Relaxed structures from a DFT study of an ordered monolayer of the phosphonic acid C6H7O3P (R-PO(OH)2 → RPO3* + H2, R = phenyl) on bare TiN(100)

They can include metastable forms, forms that only their symmetry keeps from distorting, and reference structures, such as a clean host or a free molecule. Many lattices were held, and may come from another functional. Learned potentials proposed many of the starting structures, and made any amorphous part.

A slab (12 C, 10 H, 20 N, 6 O, 2 P and 20 Ti atoms), relaxed in rev-vdW-DF2 with the first 20 atoms held:
70
Lattice="5.7992 3.3138 0 -3.3138 5.7992 0 0 0 30" pbc="T T F"
N 0 0 1
Ti -0.414 2.071 1
N 1.657 2.485 1
Ti 3.728 2.9 1
N -0.828 4.142 1
Ti 1.243 4.556 1
N 3.314 4.971 1
Ti -1.243 6.213 1
N 0.828 6.628 1
Ti 2.9 7.042 1
Ti 0 0 3.112
N -0.414 2.071 3.112
Ti 1.657 2.485 3.112
N 3.728 2.9 3.112
Ti -0.828 4.142 3.112
N 1.243 4.557 3.112
Ti 3.314 4.971 3.112
N -1.243 6.213 3.112
Ti 0.828 6.628 3.112
N 2.9 7.042 3.112
Ti -0.417 2.099 5.243
Ti 3.728 2.9 5.224
N -0.829 4.142 5.217
Ti 1.204 4.547 5.232
Ti -1.24 6.186 5.243
Ti 2.938 7.052 5.232
N -0.001 0.003 5.274
N 1.658 2.482 5.274
N 3.301 4.969 5.26
N 0.841 6.629 5.26
N -0.426 2.094 7.246
N 3.727 2.9 7.238
N -1.232 6.191 7.247
N 1.182 4.529 7.354
Ti 3.28 4.975 7.378
Ti 0.861 6.623 7.379
N 2.959 7.07 7.355
Ti 1.663 2.479 7.457
Ti 5.793 3.321 7.457
Ti -0.83 4.143 8.031
O 1.935 2.099 9.349
O 3.255 4.81 9.339
O 0.885 6.789 9.339
O 5.518 3.701 9.351
O -0.581 2.988 9.676
O -1.078 5.298 9.678
P 4.683 4.878 9.936
P -0.544 6.722 9.936
H 1.725 3.045 11.604
H 2.407 8.556 11.614
C 4.684 4.647 11.71
C -0.546 6.958 11.709
H 0.465 5.082 12.087
H 3.681 6.529 12.079
C 2.16 2.293 12.268
C 5.288 3.514 12.274
C 4.131 5.639 12.532
C 0.011 5.972 12.535
C 2.104 2.431 13.654
C 5.343 3.381 13.66
C 4.182 5.493 13.918
C -0.04 6.125 13.921
H 1.625 3.309 14.092
H 2.506 8.303 14.103
C 4.792 4.368 14.48
C -0.655 7.25 14.478
H 0.391 5.357 14.57
H 3.754 6.265 14.564
H 2.611 1.563 15.565
H 4.841 4.261 15.568

A slab (12 C, 10 H, 20 N, 6 O, 2 P and 20 Ti atoms), relaxed in rev-vdW-DF2 with the first 20 atoms held:
70
Lattice="5.7992 3.3138 0 -3.3138 5.7992 0 0 0 30" pbc="T T F"
N 0 0 1
Ti -0.414 2.071 1
N 1.657 2.485 1
Ti 3.728 2.9 1
N -0.828 4.142 1
Ti 1.243 4.556 1
N 3.314 4.971 1
Ti -1.243 6.213 1
N 0.828 6.628 1
Ti 2.9 7.042 1
Ti 0 0 3.112
N -0.414 2.071 3.112
Ti 1.657 2.485 3.112
N 3.728 2.9 3.112
Ti -0.828 4.142 3.112
N 1.243 4.557 3.112
Ti 3.314 4.971 3.112
N -1.243 6.213 3.112
Ti 0.828 6.628 3.112
N 2.9 7.042 3.112
Ti -0.448 2.073 5.233
Ti 3.73 2.91 5.239
Ti 1.265 4.57 5.228
N 3.312 4.97 5.241
Ti -1.204 6.219 5.234
Ti 2.863 7.004 5.243
N 1.651 2.48 5.264
N -0.84 4.14 5.265
N -3.299 5.795 5.256
N 0.828 6.635 5.258
N 1.235 4.535 7.185
Ti 0.026 0.044 7.345
N -0.467 2.057 7.297
N 3.727 2.939 7.287
N -1.176 6.248 7.309
N 2.879 6.986 7.344
Ti 1.68 2.479 7.395
Ti -0.854 4.128 7.38
Ti 3.268 4.933 7.878
Ti 0.871 6.653 7.856
O 1.5 2.812 9.344
O -3.05 5.749 9.295
O -0.606 4.231 9.351
O 1.654 5.394 9.389
O 0.713 7.609 9.627
O 3.876 4.409 9.684
P 0.854 4.119 9.851
P 4.71 3.142 10.018
H 3.314 7.441 11.452
C 0.866 4.093 11.637
H 1.319 1.981 11.759
C 5.038 3.082 11.777
H 0.442 6.21 11.789
C 2.745 8.01 12.196
C 1.122 2.897 12.323
C 0.629 5.283 12.34
H 3.544 4.527 12.376
C 4.32 3.834 12.713
C 3.03 7.883 13.554
C 1.147 2.9 13.718
C 0.658 5.276 13.734
H -1.974 3.894 13.879
C 4.607 3.695 14.073
H 1.356 1.971 14.254
H 0.487 6.205 14.282
C 0.919 4.086 14.421
C 2.298 8.62 14.492
H 4.044 4.28 14.804
H 0.95 4.085 15.514
H 2.52 8.514 15.558

A slab (12 C, 10 H, 20 N, 6 O, 2 P and 20 Ti atoms), relaxed in rev-vdW-DF2 with the first 20 atoms held:
70
Lattice="0 10.77 0 -4.1423 -0.8285 0 0 0 30" pbc="T T F"
Ti -2.071 -0.414 1
N 0 0 1
N -2.485 1.657 1
Ti -0.414 2.071 1
Ti -2.9 3.728 1
N -0.828 4.142 1
N -3.314 5.799 1
Ti -1.243 6.213 1
Ti -3.728 7.87 1
N -1.657 8.285 1
N -2.071 -0.414 3.112
Ti 0 0 3.112
Ti -2.485 1.657 3.112
N -0.414 2.071 3.112
N -2.9 3.728 3.112
Ti -0.828 4.142 3.112
Ti -3.314 5.799 3.112
N -1.243 6.214 3.112
N -3.728 7.87 3.112
Ti -1.657 8.285 3.112
Ti -0.416 2.078 5.212
Ti -2.898 3.721 5.213
Ti -1.248 6.258 5.231
Ti -3.728 7.871 5.243
N -1.657 8.286 5.23
Ti -2.066 10.313 5.231
N -2.486 1.651 5.267
N -0.829 4.149 5.269
N -3.312 5.805 5.256
N -0.003 10.766 5.257
N -1.248 6.245 7.231
N -2.066 10.328 7.228
N -0.425 2.104 7.273
N -2.891 3.695 7.274
Ti -2.481 1.677 7.447
Ti -0.834 4.122 7.442
Ti -3.3 5.821 7.368
N -3.728 7.872 7.418
Ti -0.014 10.752 7.373
Ti -1.656 8.284 8.022
O -4.076 -0.528 9.302
O -3.374 5.503 9.301
O -2.405 1.302 9.36
O -0.914 4.496 9.366
O -1.788 9.447 9.641
O -1.521 7.123 9.651
P -2.722 -0.126 9.917
P -0.582 5.922 9.91
C -2.76 0.007 11.702
H -3.216 2.118 11.728
C -0.524 5.818 11.696
H -1.413 3.853 11.822
H -3.817 6.974 11.851
H -2.246 8.696 11.959
C -3.022 1.229 12.333
C -1.042 4.715 12.384
C -0.062 6.94 12.402
C -2.489 9.633 12.467
C -3.018 1.301 13.727
C -1.098 4.737 13.78
C -0.111 6.95 13.794
C -2.49 9.713 13.859
H -3.227 2.254 14.217
H -1.515 3.882 14.316
H -3.888 6.994 14.341
C -2.756 0.161 14.489
C -0.633 5.85 14.482
H -2.262 8.824 14.451
H -2.748 0.225 15.58
H -0.682 5.864 15.575

A slab (6 C, 5 H, 12 N, 3 O, 1 P and 12 Ti atoms), relaxed in rev-vdW-DF2 with the first 12 atoms held:
39
Lattice="-3.3138 5.7992 0 -4.1423 -0.8285 0 0 0 30" pbc="T T F"
Ti -2.071 -0.414 1
N 0 0 1
Ti -4.557 1.243 1
N -2.485 1.657 1
N -4.971 3.314 1
Ti -2.9 3.728 1
N -2.071 -0.414 3.112
Ti 0 0 3.112
N -4.557 1.243 3.112
Ti -2.485 1.657 3.112
Ti -4.971 3.314 3.112
N -2.9 3.728 3.112
Ti -4.56 1.242 5.202
N -2.489 1.656 5.233
Ti -2.905 3.751 5.238
Ti -5.381 5.361 5.238
N -0.001 0 5.29
N -4.972 3.314 5.29
N -4.561 1.242 7.183
Ti -2.505 1.653 7.321
N -2.906 3.756 7.343
N -5.379 5.356 7.342
Ti -4.142 -0.802 7.512
Ti -4.96 3.288 7.513
O -2.382 1.677 9.282
O -4.262 -0.122 9.385
O -4.811 2.616 9.384
P -5.108 1.132 9.821
C -5.078 1.141 11.612
H -5.496 3.257 11.749
H -3.824 5.655 11.761
C -0.719 0.775 12.314
C -5.336 2.331 12.308
C -0.765 0.775 13.708
C -5.38 2.322 13.702
H -5.58 3.251 14.243
H -3.908 5.643 14.255
C -5.168 1.131 14.402
H -5.205 1.127 15.494

A slab (6 C, 5 H, 12 N, 3 O, 1 P and 12 Ti atoms), relaxed in rev-vdW-DF2 with the first 12 atoms held:
39
Lattice="-3.3138 5.7992 0 -4.1423 -0.8285 0 0 0 30" pbc="T T F"
Ti -2.071 -0.414 1
N 0 0 1
Ti -4.557 1.243 1
N -2.485 1.657 1
N -4.971 3.314 1
Ti -2.9 3.728 1
N -2.071 -0.414 3.112
Ti 0 0 3.112
N -4.557 1.243 3.112
Ti -2.485 1.657 3.112
Ti -4.971 3.314 3.112
N -2.9 3.728 3.112
Ti -4.56 1.24 5.201
N -2.489 1.656 5.234
Ti -2.904 3.752 5.239
Ti -5.381 5.362 5.237
N -4.972 3.313 5.289
N -3.314 5.798 5.289
N -4.561 1.241 7.182
Ti -2.504 1.652 7.321
N -2.904 3.756 7.343
N -5.378 5.357 7.342
Ti -4.141 -0.801 7.519
Ti -4.958 3.289 7.509
O -2.382 1.675 9.288
O -4.264 -0.121 9.38
O -4.804 2.617 9.383
P -5.108 1.138 9.821
C -5.064 1.132 11.609
H -1.683 -0.066 11.719
H -4.302 3.144 11.782
C -1.338 0.804 12.288
C -4.634 2.256 12.326
C -1.327 0.779 13.681
C -4.618 2.22 13.721
H -1.671 -0.113 14.21
H -4.263 3.09 14.28
C -5.037 1.072 14.397
H -5.027 1.049 15.49

A slab (12 C, 10 H, 28 N, 6 O, 2 P and 28 Ti atoms), relaxed in rev-vdW-DF2 with the first 28 atoms held:
86
Lattice="-5.7992 7.4561 0 -5.7992 -3.3138 0 0 0 30" pbc="T T F"
Ti -6.214 -1.243 1
N -4.142 -0.829 1
Ti -2.071 -0.414 1
N 0 0 1
N -6.628 0.828 1
Ti -4.557 1.243 1
N -2.485 1.657 1
N -9.113 2.485 1
Ti -7.042 2.9 1
N -4.971 3.314 1
Ti -2.9 3.728 1
Ti -9.527 4.556 1
N -7.456 4.971 1
Ti -5.385 5.385 1
N -6.214 -1.243 3.112
Ti -4.142 -0.829 3.112
N -2.071 -0.414 3.112
Ti 0 0 3.112
Ti -6.628 0.828 3.112
N -4.557 1.243 3.112
Ti -2.485 1.657 3.112
Ti -9.113 2.485 3.112
N -7.042 2.9 3.112
Ti -4.971 3.314 3.112
N -2.9 3.728 3.112
N -9.527 4.557 3.112
Ti -7.456 4.971 3.112
N -5.385 5.385 3.112
Ti -2.072 -0.416 5.22
Ti -8.668 0.418 5.208
Ti -4.559 1.209 5.227
N -9.133 2.488 5.25
Ti -7.072 2.905 5.186
N -4.968 3.314 5.233
Ti -5.405 5.413 5.217
N -5.8 -3.308 5.293
Ti -6.196 -1.251 5.251
N -4.139 -0.834 5.292
N -6.617 0.827 5.277
N -2.481 1.666 5.257
Ti -9.529 4.572 5.25
N -7.461 4.969 5.281
N -2.065 -0.424 7.183
N -7.054 2.902 7.166
Ti -4.961 3.313 7.206
N -4.545 1.254 7.325
N -2.901 3.731 7.318
N -5.402 5.368 7.346
N -6.179 -1.212 7.366
Ti -2.508 1.752 7.382
Ti -9.185 2.463 7.378
N -9.546 4.551 7.353
Ti -4.072 -0.842 7.498
Ti -0.066 -0.024 7.497
Ti -6.591 0.877 7.461
Ti -7.406 4.864 7.531
O -2.48 1.592 9.349
O -8.993 2.447 9.343
O -3.355 -0.776 9.407
O -0.737 -0.237 9.404
O -6.619 1.561 9.36
O -7.136 4.161 9.427
P -2.18 0.156 9.859
P -7.553 2.716 9.857
C -2.181 0.172 11.65
H -7.673 0.451 11.605
C -7.528 2.614 11.643
H -0.031 0.019 11.822
H -4.339 0.337 11.765
H -7.376 4.746 11.969
C -7.614 1.343 12.235
C -3.403 0.297 12.329
C -0.975 0.122 12.364
C -7.449 3.763 12.44
C -7.621 1.228 13.625
C -3.415 0.373 13.721
C -0.996 0.195 13.758
C -7.453 3.639 13.831
H -7.693 0.239 14.083
H -4.367 0.478 14.247
H -5.856 -3.162 14.314
C -2.213 0.32 14.434
C -7.538 2.376 14.421
H -7.387 4.536 14.451
H -2.226 0.377 15.526
H -7.539 2.283 15.51

A slab (12 C, 10 H, 28 N, 6 O, 2 P and 28 Ti atoms), relaxed in rev-vdW-DF2 with the first 28 atoms held:
86
Lattice="-5.7992 7.4561 0 -5.7992 -3.3138 0 0 0 30" pbc="T T F"
Ti -6.214 -1.243 1
N -4.142 -0.829 1
Ti -2.071 -0.414 1
N 0 0 1
N -6.628 0.828 1
Ti -4.557 1.243 1
N -2.485 1.657 1
N -9.113 2.485 1
Ti -7.042 2.9 1
N -4.971 3.314 1
Ti -2.9 3.728 1
Ti -9.527 4.556 1
N -7.456 4.971 1
Ti -5.385 5.385 1
N -6.214 -1.243 3.112
Ti -4.142 -0.829 3.112
N -2.071 -0.414 3.112
Ti 0 0 3.112
Ti -6.628 0.828 3.112
N -4.557 1.243 3.112
Ti -2.485 1.657 3.112
Ti -9.113 2.485 3.112
N -7.042 2.9 3.112
Ti -4.971 3.314 3.112
N -2.9 3.728 3.112
N -9.527 4.557 3.112
Ti -7.456 4.971 3.112
N -5.385 5.385 3.112
Ti -6.206 -1.271 5.193
Ti -2.086 -0.411 5.233
N -6.628 0.828 5.232
Ti -4.528 1.247 5.23
Ti -7.048 2.928 5.193
Ti -2.927 3.724 5.23
Ti -9.527 4.556 5.229
Ti -5.37 5.382 5.233
N -4.14 -0.825 5.281
N -2.482 1.66 5.285
N -9.114 2.482 5.282
N -4.974 3.311 5.285
N -7.459 4.985 5.26
N -5.796 7.442 5.26
N -6.209 -1.246 7.164
Ti -6.627 0.828 7.203
N -7.046 2.903 7.164
N -2.102 -0.41 7.347
N -4.544 1.246 7.343
N -2.911 3.725 7.344
N -9.527 4.556 7.319
N -5.353 5.38 7.347
Ti -11.545 4.084 7.396
Ti -7.509 5.028 7.396
Ti -4.208 -0.793 7.496
Ti -2.445 1.678 7.465
Ti -9.045 2.449 7.497
Ti -5.01 3.294 7.466
O -5.806 -3.168 9.353
O -4.935 -0.801 9.38
O -1.755 1.976 9.378
O -8.312 2.454 9.384
O -5.696 2.996 9.374
O -7.449 4.823 9.354
P -6.115 -1.727 9.846
P -7.135 3.383 9.846
C -6.118 -1.65 11.635
C -7.117 3.31 11.635
H -3.974 -1.38 11.764
H -2.463 1.428 11.794
H -9.259 3.031 11.787
H -4.973 3.557 11.772
C -4.908 -1.48 12.324
C -1.525 1.547 12.342
C -8.319 3.137 12.337
C -5.905 3.435 12.33
C -4.908 -1.428 13.718
C -1.515 1.602 13.736
C -8.306 3.09 13.731
C -5.9 3.386 13.724
H -3.964 -1.298 14.253
H -2.456 1.518 14.286
H -9.244 2.959 14.276
H -4.955 3.477 14.265
C -6.11 -1.541 14.422
C -7.098 3.212 14.424
H -6.107 -1.492 15.514
H -7.089 3.167 15.515

A slab (12 C, 10 H, 28 N, 6 O, 2 P and 28 Ti atoms), relaxed in rev-vdW-DF2 with the first 28 atoms held:
86
Lattice="-5.7992 7.4561 0 -5.7992 -3.3138 0 0 0 30" pbc="T T F"
Ti -6.214 -1.243 1
N -4.142 -0.829 1
Ti -2.071 -0.414 1
N 0 0 1
N -6.628 0.828 1
Ti -4.557 1.243 1
N -2.485 1.657 1
N -9.113 2.485 1
Ti -7.042 2.9 1
N -4.971 3.314 1
Ti -2.9 3.728 1
Ti -9.527 4.556 1
N -7.456 4.971 1
Ti -5.385 5.385 1
N -6.214 -1.243 3.112
Ti -4.142 -0.829 3.112
N -2.071 -0.414 3.112
Ti 0 0 3.112
Ti -6.628 0.828 3.112
N -4.557 1.243 3.112
Ti -2.485 1.657 3.112
Ti -9.113 2.485 3.112
N -7.042 2.9 3.112
Ti -4.971 3.314 3.112
N -2.9 3.728 3.112
N -9.527 4.557 3.112
Ti -7.456 4.971 3.112
N -5.385 5.385 3.112
Ti -6.245 -1.245 5.213
N -4.145 -0.829 5.235
Ti -2.041 -0.415 5.185
Ti -4.554 1.275 5.23
Ti -7.043 2.898 5.218
Ti -9.51 4.528 5.214
Ti -5.381 5.371 5.246
N -6.632 0.819 5.262
N -2.496 1.659 5.279
N -9.112 2.479 5.291
N -4.973 3.319 5.289
Ti -2.913 3.734 5.252
N -11.579 4.14 5.251
N -7.452 4.973 5.276
Ti -4.152 -0.83 7.208
N -2.058 -0.411 7.16
N -7.05 2.909 7.179
N -6.212 -1.246 7.331
N -4.567 1.232 7.327
N -9.516 4.569 7.339
N -5.363 5.393 7.345
Ti -6.606 0.735 7.395
N -2.932 3.697 7.369
Ti -11.528 4.163 7.382
Ti -2.522 1.599 7.465
Ti -9.048 2.514 7.499
Ti -5.031 3.33 7.481
Ti -7.502 5.066 7.504
O -0.132 0.005 9.361
O -6.62 0.925 9.364
O -2.524 0.881 9.379
O -8.373 2.732 9.407
O -5.745 3.292 9.382
O -7.787 5.748 9.369
P -1.577 -0.27 9.847
P -6.918 2.369 9.855
C -1.648 -0.337 11.632
C -6.882 2.448 11.646
H -3.627 0.525 11.746
H -4.756 2.836 11.71
H -5.492 6.214 11.8
H -9.001 2.105 11.868
C -2.801 0.083 12.308
C -5.663 2.677 12.3
C -6.384 6.541 12.34
C -8.055 2.267 12.39
C -2.888 -0.074 13.692
C -5.619 2.716 13.694
C -6.478 6.389 13.723
C -8.005 2.313 13.783
H -3.792 0.246 14.215
H -4.667 2.895 14.2
H -5.653 5.933 14.276
C -1.829 -0.65 14.397
H -8.922 2.184 14.365
C -6.79 2.536 14.435
H -1.901 -0.778 15.48
H -6.756 2.574 15.527
